Relaxed structures from a DFT study of gaseous NiF(acac); name: (acetylacetonato)fluoronickel

They can include metastable forms and fragments. An ion may have rearranged or come apart. Learned potentials proposed many of the starting structures.

The neutral form of NiF(acac) (5 C, 1 F, 7 H, 1 Ni and 2 O atoms, triplet), relaxed in ωB97X-D3(BJ):
16
pbc="F F F"
Ni 1.265 1.164 -1.918
F 2.136 2.52 -2.627
C 1.79 -1.332 1.391
C 1.088 -0.489 0.358
O 1.84 -0.031 -0.568
C -0.297 -0.271 0.453
C -1.056 0.44 -0.493
C -2.55 0.548 -0.331
O -0.58 1.016 -1.529
H 2.585 -0.731 1.859
H 1.107 -1.705 2.165
H 2.277 -2.181 0.887
H -0.826 -0.721 1.293
H -2.915 0.034 0.567
H -2.826 1.613 -0.285
H -3.037 0.125 -1.223

The cation of NiF(acac) (5 C, 1 F, 7 H, 1 Ni and 2 O atoms, charge +1, doublet), relaxed in ωB97X-D3(BJ):
16
pbc="F F F"
Ni 1.259 0.889 -2.188
F 2.085 2.332 -2.644
C 1.81 -1.285 1.431
C 1.153 -0.553 0.311
O 1.789 -0.284 -0.722
C -0.257 -0.158 0.468
C -1.099 0.425 -0.591
C -2.552 0.608 -0.315
O -0.62 0.76 -1.688
H 1.909 -0.596 2.288
H 1.184 -2.129 1.764
H 2.804 -1.635 1.128
H -0.729 -0.352 1.436
H -2.996 -0.333 0.048
H -2.668 1.353 0.492
H -3.072 0.957 -1.216

The anion of NiF(acac) (5 C, 1 F, 7 H, 1 Ni and 2 O atoms, charge -1, doublet), relaxed in ωB97X-D3(BJ):
16
pbc="F F F"
Ni -1.592 2.131 -0.438
F -2.695 3.608 -0.753
C 1.509 -0.335 -2.143
C 0.488 0.184 -1.137
O -0.172 1.188 -1.501
C 0.366 -0.49 0.102
C -0.537 -0.114 1.124
C -0.559 -0.939 2.407
O -1.342 0.849 1.084
H 0.989 -0.605 -3.076
H 2.068 -1.208 -1.774
H 2.217 0.474 -2.384
H 1.011 -1.354 0.28
H -0.346 -0.277 3.261
H 0.167 -1.765 2.397
H -1.572 -1.348 2.552
